Relaxed structures from a DFT study of a free-standing (-111) film of 6 cation layers cut from monoclinic (P21/c) HfO2; bare, doped with 1 Mg for Hf and 1 O vacancy per 44 Å² cell

They can include metastable forms, forms that only their symmetry keeps from distorting, and reference structures, such as a clean host or a free molecule. Many lattices were held, and may come from another functional. Learned potentials proposed many of the starting structures, and made any amorphous part.

A film (23 Hf, 1 Mg and 47 O atoms), relaxed in r2SCAN+rVV10:
71
Lattice="6.6928 0 0 3.2212 6.5086 0 0 0 31.7" pbc="T T F"
O 8.475 4.334 7
O 5.518 3.486 7.44
O 0.292 0.143 7.557
O 3.375 2.318 7.914
Hf 3.537 4.428 7.892
Hf 5.362 1.542 8.16
O 7.217 6.464 8.172
Hf 2.071 0.833 8.449
Hf 7.123 4.411 8.431
O 7.311 2.275 8.941
O 5.129 5.36 9.151
O 2.352 4.518 9.495
O 5.115 1.839 10.12
O 2.354 1.113 10.499
O 6.863 4.199 10.729
Hf 7.068 2.034 11.042
O 3.409 6.501 11.173
Hf 5.352 5.572 11.274
Hf 8.805 4.941 11.474
O 4.055 4.037 11.614
Hf 3.843 2.019 11.746
O 7.307 6.355 12.036
O 1.885 2.915 12.252
O 5.769 2.14 12.613
O 5.141 6.02 13.285
O 9.042 5.21 13.658
O 3.612 1.798 13.876
Hf 7.067 6.118 14.176
O 6.871 4.092 14.301
Hf 2.115 3.21 14.443
Hf 5.581 2.535 14.612
O 0.822 1.652 14.737
Hf 3.852 6.134 14.863
O 4.09 3.949 15.178
O 5.347 0.533 15.388
O 5.784 6.243 15.765
O 1.914 3.614 16.425
O 5.827 2.812 16.799
O 3.615 5.914 17.008
Hf 3.86 3.729 17.312
O 3.66 1.702 17.479
Hf 5.594 0.809 17.576
Hf 2.364 0.132 17.759
O 7.518 5.763 17.87
Hf 7.311 3.743 18.016
O 0.874 1.551 18.332
O 5.346 4.648 18.536
O 2.559 3.87 18.874
O 5.422 1.148 19.587
O 2.594 0.407 19.962
O 7.086 3.502 20.153
Hf 7.325 1.325 20.465
O 3.677 5.818 20.714
Hf 5.588 4.914 20.803
O 4.292 3.339 20.942
Hf 2.376 4.23 20.859
Hf 4.101 1.329 21.142
O 7.597 5.648 21.412
O 2.121 2.238 21.685
O 6.051 1.569 22.093
O 5.494 5.166 22.822
O 2.55 4.44 22.984
O 3.814 0.991 23.175
Hf 7.458 5.374 23.504
Hf 2.412 2.45 23.801
Mg 3.909 5.566 23.976
Hf 5.788 1.819 24.079
O 7.199 3.463 24.244
O 1.13 0.995 24.334
O 4.168 2.978 24.7
O 8.75 6.387 24.7

A film (23 Hf, 1 Mg and 47 O atoms), relaxed in r2SCAN+rVV10:
71
Lattice="6.6928 0 0 3.2212 6.5086 0 0 0 32.1" pbc="T T F"
O 8.462 4.319 6.995
O 5.507 3.469 7.431
O 0.281 0.125 7.549
O 3.364 2.298 7.899
Hf 3.525 4.41 7.884
Hf 5.351 1.525 8.152
O 7.208 6.447 8.173
Hf 2.06 0.816 8.442
Hf 7.11 4.393 8.426
O 7.299 2.257 8.932
O 5.118 5.343 9.144
O 2.343 4.492 9.488
O 5.103 1.828 10.112
O 2.342 1.098 10.491
O 6.851 4.181 10.723
Hf 7.056 2.017 11.034
O 3.396 6.483 11.153
Hf 5.339 5.556 11.267
Hf 8.793 4.925 11.465
O 4.045 4.021 11.613
Hf 3.833 2.002 11.737
O 7.294 6.338 12.025
O 1.874 2.897 12.245
O 5.761 2.114 12.607
O 5.123 6.022 13.274
O 9.031 5.195 13.644
O 3.599 1.784 13.866
Hf 7.054 6.103 14.167
O 6.86 4.074 14.277
Hf 2.106 3.197 14.424
Hf 5.567 2.52 14.605
O 0.818 1.644 14.757
Hf 3.837 6.121 14.855
O 4.074 3.937 15.164
O 5.336 0.517 15.366
O 5.773 6.196 15.757
O 1.906 3.643 16.414
O 5.812 2.819 16.787
O 3.601 5.917 17.01
Hf 3.839 3.726 17.307
O 3.633 1.695 17.394
Hf 5.569 0.812 17.586
Hf 2.342 0.155 17.743
O 7.493 5.756 17.911
Hf 7.311 3.726 17.976
O 0.863 1.573 18.314
O 5.313 4.625 18.537
O 2.591 3.842 18.918
O 5.402 1.203 19.543
O 2.534 0.417 19.903
O 7.036 3.53 20.101
Hf 7.252 1.347 20.446
Hf 5.674 5.063 20.637
O 3.668 5.748 20.689
Hf 2.193 4.36 20.874
Mg 4.117 1.141 21.098
O 7.485 5.666 21.424
O 2.325 2.375 21.485
O 5.899 1.842 21.923
O 5.377 4.889 22.614
O 2.511 4.441 22.941
O 3.83 0.928 23.237
O 1.039 0.843 23.631
Hf 2.406 2.41 23.567
Hf 7.24 5.375 23.767
Hf 5.767 1.753 23.888
O 7.248 3.268 24.182
Hf 4.106 5.329 24.154
O 4.145 3.139 24.505
O 8.904 6.308 24.695
O 5.817 5.549 25.105

A film (23 Hf, 1 Mg and 47 O atoms), relaxed in r2SCAN+rVV10:
71
Lattice="6.6928 0 0 3.2212 6.5086 0 0 0 32.1" pbc="T T F"
O 8.496 4.304 7.014
O 5.54 3.453 7.45
O 0.314 0.107 7.566
O 3.397 2.278 7.906
Hf 3.559 4.392 7.901
Hf 5.384 1.508 8.171
O 7.244 6.43 8.199
Hf 7.144 4.374 8.444
Hf 2.093 0.8 8.457
O 7.332 2.24 8.949
O 5.151 5.327 9.161
O 2.38 4.466 9.508
O 5.134 1.822 10.128
O 2.374 1.085 10.506
O 6.885 4.166 10.739
Hf 7.09 2.003 11.051
O 3.428 6.467 11.164
Hf 5.373 5.542 11.278
Hf 8.827 4.91 11.483
O 4.081 4.009 11.641
Hf 3.863 1.989 11.755
O 7.327 6.325 12.035
O 1.906 2.885 12.265
O 5.794 2.088 12.624
O 5.159 6.023 13.285
O 9.061 5.193 13.663
O 3.631 1.774 13.886
Hf 7.087 6.096 14.178
O 6.89 4.064 14.267
Hf 2.134 3.192 14.458
Hf 5.597 2.523 14.614
O 0.85 1.636 14.786
Hf 3.877 6.11 14.862
O 4.102 3.932 15.17
O 5.366 0.513 15.388
O 5.816 6.165 15.771
O 1.921 3.671 16.438
O 5.842 2.819 16.785
O 3.625 5.915 17.007
Hf 3.877 3.724 17.32
O 3.655 1.684 17.371
Hf 5.594 0.813 17.535
Hf 2.362 0.128 17.759
Hf 7.308 3.75 18.021
O 7.557 5.781 17.98
O 0.847 1.559 18.309
O 5.36 4.642 18.498
O 2.647 3.792 18.942
O 5.373 1.355 19.538
O 2.547 0.487 19.881
O 7.099 3.554 20.125
Hf 7.333 1.401 20.405
Mg 5.628 5.048 20.594
O 3.599 5.874 20.627
Hf 2.223 4.436 20.833
Hf 4.078 1.156 21.077
O 7.519 5.74 21.428
O 2.413 2.415 21.511
O 5.901 1.858 21.928
O 5.416 4.977 22.601
O 2.489 4.468 22.935
O 3.83 1.016 23.193
O 1.057 0.942 23.637
Hf 2.407 2.511 23.636
Hf 7.204 5.385 23.721
Hf 5.787 1.809 23.919
Hf 4.15 5.405 24.07
O 7.25 3.329 24.244
O 4.151 3.18 24.532
O 8.894 6.392 24.629
O 5.821 5.633 25.086

A film (23 Hf, 1 Mg and 47 O atoms), relaxed in r2SCAN+rVV10:
71
Lattice="6.6928 0 0 3.2212 6.5086 0 0 0 32.1" pbc="T T F"
O 8.468 4.383 6.995
O 5.51 3.538 7.433
O 0.285 0.198 7.548
O 3.368 2.376 7.921
Hf 3.528 4.483 7.886
O 3.984 0.01 8.15
Hf 5.354 1.595 8.151
Hf 2.064 0.885 8.443
Hf 7.114 4.466 8.424
O 7.304 2.328 8.937
O 5.121 5.414 9.146
O 2.339 4.591 9.486
O 5.111 1.871 10.113
O 2.348 1.158 10.495
O 6.856 4.252 10.723
Hf 7.061 2.085 11.034
O 0.185 0.047 11.193
Hf 5.345 5.62 11.274
Hf 8.799 4.992 11.47
O 4.04 4.082 11.582
Hf 3.84 2.067 11.738
O 7.302 6.401 12.045
O 1.878 2.964 12.245
O 5.759 2.225 12.598
O 5.142 6.008 13.294
O 9.037 5.238 13.659
O 3.612 1.834 13.863
Hf 7.058 6.154 14.187
Hf 2.117 3.24 14.425
O 6.878 4.136 14.383
Hf 5.58 2.559 14.61
O 7.5 1.679 14.667
Hf 3.849 6.17 14.871
O 4.091 3.974 15.186
O 5.344 0.563 15.394
O 5.764 6.374 15.764
O 1.959 3.52 16.435
O 5.797 2.803 16.794
O 3.617 5.891 17.005
Hf 3.863 3.72 17.32
Hf 5.611 0.785 17.62
O 3.685 1.722 17.722
Hf 2.339 0.147 17.786
O 7.477 5.733 17.76
Hf 7.34 3.704 17.969
O 0.877 1.577 18.257
O 5.352 4.609 18.542
O 2.569 4.062 18.909
O 5.509 0.796 19.642
O 2.424 0.218 20.016
O 7.114 3.414 20.109
Mg 7.299 1.409 20.419
Hf 5.721 4.782 20.662
O 4.262 3.343 20.851
Hf 2.26 4.035 20.908
Hf 4.157 1.205 21.082
O 7.566 5.534 21.448
O 2.149 2.156 21.64
O 6.025 1.438 22.034
O 5.262 5.29 22.575
O 2.603 4.415 22.955
O 3.837 0.966 23.178
Hf 2.401 2.41 23.679
Hf 7.266 5.375 23.704
O 7.175 3.32 23.895
Hf 5.809 1.726 23.958
Hf 4.139 5.347 24.221
O 1.092 0.956 24.27
O 4.177 3.115 24.559
O 8.863 6.265 24.682
O 5.901 5.419 25.105

A film (23 Hf, 1 Mg and 47 O atoms), relaxed in r2SCAN+rVV10:
71
Lattice="6.6928 0 0 3.2212 6.5086 0 0 0 32.2" pbc="T T F"
O 8.482 4.349 7.003
O 5.524 3.503 7.442
O 0.299 0.16 7.558
O 3.381 2.337 7.92
Hf 3.543 4.446 7.894
Hf 5.366 1.559 8.164
O 7.221 6.482 8.165
Hf 2.078 0.849 8.449
Hf 7.129 4.429 8.432
O 7.319 2.292 8.942
O 5.136 5.378 9.152
O 2.357 4.544 9.496
O 5.121 1.846 10.122
O 2.363 1.126 10.501
O 6.871 4.215 10.731
Hf 7.079 2.05 11.04
O 0.199 0.007 11.194
Hf 5.36 5.586 11.274
Hf 8.816 4.947 11.48
O 4.061 4.048 11.599
Hf 3.844 2.037 11.754
O 7.319 6.368 12.046
O 1.891 2.929 12.262
O 5.776 2.166 12.6
O 5.159 5.995 13.292
O 9.049 5.21 13.672
O 3.62 1.81 13.887
Hf 7.077 6.126 14.175
O 6.899 4.104 14.38
Hf 2.117 3.225 14.507
Hf 5.608 2.519 14.597
O 0.833 1.65 14.699
Hf 3.854 6.152 14.859
O 4.14 3.966 15.129
O 5.347 0.531 15.392
O 5.791 6.304 15.765
O 2.034 3.536 16.522
O 5.785 2.765 16.744
O 3.606 5.855 16.971
Hf 3.974 3.704 17.167
Hf 5.574 0.764 17.594
O 3.647 1.754 17.682
Hf 2.395 0.107 17.753
Mg 7.217 3.706 17.84
O 7.524 5.732 17.915
O 0.838 1.44 18.336
O 5.224 4.646 18.553
O 5.394 1.14 19.63
O 2.556 0.366 19.997
O 7.308 3.545 20.014
Hf 7.307 1.331 20.386
Hf 5.58 4.85 20.615
O 3.583 5.78 20.595
O 4.135 3.317 20.73
Hf 4.065 1.288 21.143
Hf 2.291 4.296 21.065
O 7.462 5.633 21.534
O 2.088 2.205 21.739
O 5.986 1.647 22.056
O 5.282 5.108 22.681
O 2.493 4.418 23.061
O 3.814 1.013 23.265
Hf 2.339 2.419 23.776
Hf 7.189 5.379 23.778
Hf 5.755 1.752 24.028
O 1.031 0.924 24.182
O 7.15 3.327 24.159
Hf 4.11 5.34 24.287
O 4.115 3.143 24.655
O 8.819 6.301 24.734
O 5.838 5.51 25.197

A film (23 Hf, 1 Mg and 47 O atoms), relaxed in r2SCAN+rVV10:
71
Lattice="6.6928 0 0 3.2212 6.5086 0 0 0 32.1" pbc="T T F"
O 8.493 4.325 6.991
O 5.538 3.473 7.426
O 0.314 0.124 7.544
O 3.396 2.294 7.877
Hf 3.558 4.41 7.877
Hf 5.384 1.527 8.144
O 7.246 6.448 8.187
Hf 2.093 0.817 8.439
Hf 7.141 4.393 8.423
O 7.33 2.258 8.923
O 5.149 5.344 9.143
O 2.379 4.475 9.484
O 5.133 1.843 10.102
O 2.371 1.106 10.487
O 6.881 4.184 10.718
Hf 7.084 2.021 11.027
O 3.426 6.483 11.13
Hf 5.368 5.562 11.269
Hf 8.823 4.932 11.452
O 4.079 4.026 11.625
Hf 3.869 2.005 11.729
O 7.322 6.343 12.009
O 1.903 2.902 12.237
O 5.798 2.086 12.604
O 5.146 6.056 13.279
O 9.062 5.206 13.623
O 3.623 1.797 13.856
O 6.876 4.071 14.216
Hf 7.094 6.108 14.152
Hf 2.119 3.206 14.387
Hf 5.583 2.518 14.611
O 0.863 1.66 14.814
Hf 3.838 6.135 14.856
O 4.068 3.948 15.156
O 5.361 0.519 15.331
O 5.867 6.171 15.784
O 1.886 3.771 16.376
O 5.784 2.864 16.731
O 3.625 5.953 16.977
Hf 3.862 3.783 17.256
Mg 5.613 0.938 17.429
O 3.602 1.727 17.442
Hf 2.241 0.273 17.668
Hf 7.303 3.576 17.933
O 0.858 1.624 18.269
O 5.627 4.799 18.364
O 2.464 4.136 18.766
O 5.398 0.957 19.47
O 2.551 0.383 19.832
O 7.066 3.429 20.072
Hf 7.244 1.247 20.367
Hf 5.591 4.867 20.639
O 4.259 3.281 20.663
O 3.683 5.762 20.673
Hf 2.327 4.222 20.823
Hf 4.109 1.248 20.993
O 7.511 5.589 21.374
O 2.128 2.192 21.579
O 6 1.568 21.964
O 5.385 5.044 22.641
O 2.552 4.389 22.953
O 3.85 0.958 23.133
Hf 2.394 2.399 23.631
Hf 7.26 5.327 23.695
Hf 5.788 1.705 23.942
O 1.077 0.871 24.001
O 7.202 3.272 24.074
Hf 4.149 5.305 24.203
O 4.169 3.083 24.55
O 8.865 6.277 24.675
O 5.89 5.468 25.109

A film (23 Hf, 1 Mg and 47 O atoms), relaxed in r2SCAN+rVV10:
71
Lattice="6.6928 0 0 3.2212 6.5086 0 0 0 32.1" pbc="T T F"
O 8.447 4.337 6.992
O 5.492 3.485 7.429
O 0.265 0.14 7.547
O 3.348 2.311 7.885
Hf 3.511 4.425 7.879
Hf 5.335 1.541 8.152
O 7.195 6.462 8.182
Hf 2.045 0.833 8.438
Hf 7.096 4.406 8.423
O 7.283 2.272 8.93
O 5.101 5.358 9.14
O 2.333 4.499 9.487
O 5.083 1.857 10.109
O 2.328 1.113 10.485
O 6.835 4.2 10.716
Hf 7.04 2.034 11.033
O 3.38 6.498 11.147
Hf 5.327 5.574 11.254
Hf 8.777 4.939 11.46
O 4.034 4.044 11.625
Hf 3.814 2.024 11.737
O 7.279 6.358 12.019
O 1.858 2.916 12.231
O 5.743 2.118 12.606
O 5.116 6.055 13.27
O 9.014 5.228 13.643
O 3.584 1.814 13.875
O 6.838 4.1 14.242
Hf 7.042 6.13 14.158
Hf 2.079 3.224 14.454
Hf 5.547 2.566 14.602
O 7.477 1.655 14.769
Hf 3.826 6.131 14.824
O 4.071 3.981 15.166
O 5.297 0.528 15.392
O 5.796 6.233 15.779
O 1.901 3.653 16.393
O 5.758 2.829 16.766
O 3.546 5.951 16.965
Hf 3.763 3.761 17.315
Hf 5.649 0.981 17.484
O 3.652 1.621 17.518
Hf 2.192 0.202 17.725
Mg 7.328 3.584 17.976
O 0.81 1.569 18.281
O 5.507 4.781 18.376
O 2.455 4.15 18.784
O 5.367 0.934 19.486
O 2.563 0.399 19.848
O 7.053 3.402 20.135
Hf 7.281 1.285 20.417
Hf 5.592 4.831 20.606
O 4.24 3.257 20.693
O 3.671 5.777 20.655
Hf 2.307 4.227 20.807
Hf 4.068 1.242 21.076
O 7.505 5.604 21.382
O 2.126 2.169 21.622
O 5.982 1.534 21.99
O 5.374 5.048 22.63
O 2.533 4.38 22.964
O 3.829 0.961 23.172
Hf 2.378 2.413 23.677
Hf 7.246 5.318 23.695
O 1.066 0.874 24.036
Hf 5.779 1.696 23.969
O 7.185 3.269 24.096
Hf 4.142 5.303 24.194
O 4.157 3.086 24.574
O 8.852 6.269 24.681
O 5.878 5.46 25.108
